Relaxed structures: Fd-3m TiW(100) [bcc (100)] on Cmcm LaRh(010)

4 cells of TiW(100) on 5 of LaRh(010), with [01-1] along [201]; the film is strained by +2.2% and −1.1% in the plane and −0.6% along its normal. The learned potential PET-MAD placed the film on the substrate, for up to three pairs of terminations. DFT then relaxed up to 6 Å on each side of the interface, with the rest of the substrate held and the rest of the film rigid, and the same atoms of each slab alone.

The interface (20 La, 20 Rh, 32 Ti and 32 W atoms), relaxed in r2SCAN+rVV10:
104
Lattice="-7.9319 4.0978 0 -3.966 -8.1957 0 0 0 35.84" pbc="T T F"
La -5.954 -7.168 6.965
La -9.92 -3.07 6.965
La -5.954 -3.07 6.965
La -1.988 -3.07 6.965
La -5.954 1.028 6.965
Rh -7.944 -5.124 7.538
Rh -3.978 -5.124 7.538
Rh -7.944 -1.026 7.538
Rh -3.978 -1.026 7.538
Rh -7.944 3.072 7.538
Rh -3.966 -7.171 9.543
Rh -7.932 -3.073 9.543
Rh -3.966 -3.073 9.543
Rh -7.932 1.025 9.543
Rh -3.966 1.025 9.543
La -5.954 -5.119 10.067
La -9.92 -1.022 10.067
La -5.954 -1.021 10.067
La -1.988 -1.022 10.067
La -5.954 3.076 10.067
La -3.977 -3.066 12.548
La -3.96 1.023 12.546
La -3.955 -7.133 12.59
La -7.948 -3.106 12.593
La -7.934 1.029 12.56
Rh -5.95 -5.117 13.226
Rh -5.972 -1.065 13.18
Rh -9.93 -0.997 13.161
Rh -1.964 -0.978 13.178
Rh -5.938 3.054 13.161
Rh -1.934 -3.013 15.329
Rh -5.996 0.973 15.33
Rh -5.917 -7.101 15.481
Rh -5.976 -3.138 15.494
La -3.964 -1.021 15.545
La -8.007 -5.291 15.608
La -3.888 -4.954 15.608
La -7.847 -1.075 15.555
La -8.014 3.136 15.559
Rh -9.903 -3.073 16.658
Ti -1.966 -2.342 17.833
Ti -5.95 0.291 17.834
Ti -4.037 -6.471 18.003
Ti -7.826 -3.766 17.994
W -5.08 -3.048 18.02
W -2.819 1.001 18.018
W -9.088 -0.981 18.182
W -6.748 3.029 18.176
Ti -3.953 -1.022 19.356
Ti -5.934 -5.121 19.458
W -3.067 -4.122 19.522
W -6.92 -1.95 19.519
W -0.983 -0.098 19.518
Ti -7.919 1.026 19.521
W -4.836 2.073 19.516
Ti -9.899 -3.074 19.613
Ti -4.957 -3.047 21.039
Ti -2.946 1 21.037
W -3.964 -6.152 21.105
W -7.905 -4.092 21.104
W -1.987 -2.04 21.072
Ti -8.941 -1.001 21.102
W -5.914 -0.007 21.07
Ti -6.892 3.051 21.101
W -5.934 -5.122 22.675
Ti -2.979 -4.066 22.672
W -9.9 -3.073 22.697
Ti -6.926 -2.048 22.67
W -3.951 -1.024 22.659
Ti -0.975 -0.001 22.669
W -7.917 1.025 22.682
Ti -4.922 2.018 22.67
Ti -3.952 -6.147 24.224
Ti -7.918 -4.098 24.224
W -4.943 -3.073 24.224
Ti -1.969 -2.049 24.224
W -8.909 -1.024 24.224
Ti -5.935 0 24.224
W -2.96 1.024 24.224
W -6.926 3.073 24.224
Ti -5.937 -5.124 25.82
W -2.961 -4.099 25.785
Ti -9.903 -3.075 25.82
W -6.927 -2.05 25.785
Ti -3.954 -1.026 25.82
W -0.978 -0.001 25.785
Ti -7.92 1.023 25.82
W -4.944 2.048 25.785
W -3.951 -6.148 27.389
W -7.917 -4.099 27.389
Ti -4.946 -3.076 27.409
W -1.968 -2.05 27.389
Ti -8.912 -1.027 27.409
W -5.934 -0.001 27.389
Ti -2.963 1.022 27.409
Ti -6.929 3.071 27.409
W -5.932 -5.128 28.732
W -9.898 -3.079 28.732
W -3.949 -1.03 28.732
W -7.915 1.019 28.732
Ti -2.966 -4.091 28.972
Ti -6.932 -2.042 28.972
Ti -0.983 0.007 28.972
Ti -4.949 2.056 28.972

The strained slab of Fd-3m TiW(100) [bcc (100)] alone (32 Ti and 32 W atoms), relaxed in r2SCAN+rVV10:
64
Lattice="-7.9319 4.0978 0 -3.966 -8.1957 0 0 0 25.6" pbc="T T F"
Ti -3.949 -6.144 7.336
Ti -7.915 -4.096 7.336
Ti -1.967 -2.047 7.336
Ti -5.932 0.002 7.336
W -4.939 -3.071 7.58
W -8.907 -1.022 7.58
W -2.958 1.027 7.58
W -6.923 3.076 7.58
Ti -5.932 -5.12 8.822
Ti -9.898 -3.071 8.823
Ti -3.949 -1.022 8.822
Ti -7.915 1.027 8.822
W -2.958 -4.095 8.892
W -6.924 -2.046 8.891
W -0.975 0.003 8.891
W -4.941 2.051 8.892
W -3.949 -6.144 10.44
W -7.915 -4.095 10.44
Ti -4.941 -3.07 10.422
W -1.966 -2.046 10.44
Ti -8.907 -1.022 10.422
W -5.932 0.003 10.44
Ti -2.958 1.028 10.422
Ti -6.924 3.076 10.422
W -5.932 -5.119 12.048
Ti -2.958 -4.095 12.04
W -9.898 -3.07 12.048
Ti -6.924 -2.046 12.041
W -3.949 -1.022 12.048
Ti -0.975 0.003 12.041
W -7.915 1.027 12.048
Ti -4.941 2.052 12.04
Ti -3.95 -6.144 13.583
Ti -7.916 -4.095 13.583
W -4.941 -3.071 13.583
Ti -1.967 -2.046 13.583
W -8.907 -1.022 13.583
Ti -5.933 0.003 13.583
W -2.958 1.027 13.583
W -6.924 3.076 13.583
W -2.959 -4.096 15.144
W -6.925 -2.047 15.144
W -0.976 0.001 15.144
W -4.942 2.05 15.144
Ti -5.935 -5.121 15.179
Ti -9.901 -3.072 15.179
Ti -3.953 -1.023 15.179
Ti -7.918 1.026 15.179
W -3.95 -6.145 16.747
W -7.916 -4.096 16.747
W -1.967 -2.048 16.747
W -5.933 0.001 16.747
Ti -4.944 -3.073 16.767
Ti -8.91 -1.024 16.767
Ti -2.961 1.025 16.767
Ti -6.927 3.074 16.767
W -5.93 -5.125 18.091
W -9.896 -3.076 18.091
W -3.947 -1.028 18.091
W -7.913 1.021 18.091
Ti -2.964 -4.088 18.331
Ti -6.93 -2.039 18.331
Ti -0.981 0.01 18.331
Ti -4.947 2.059 18.331
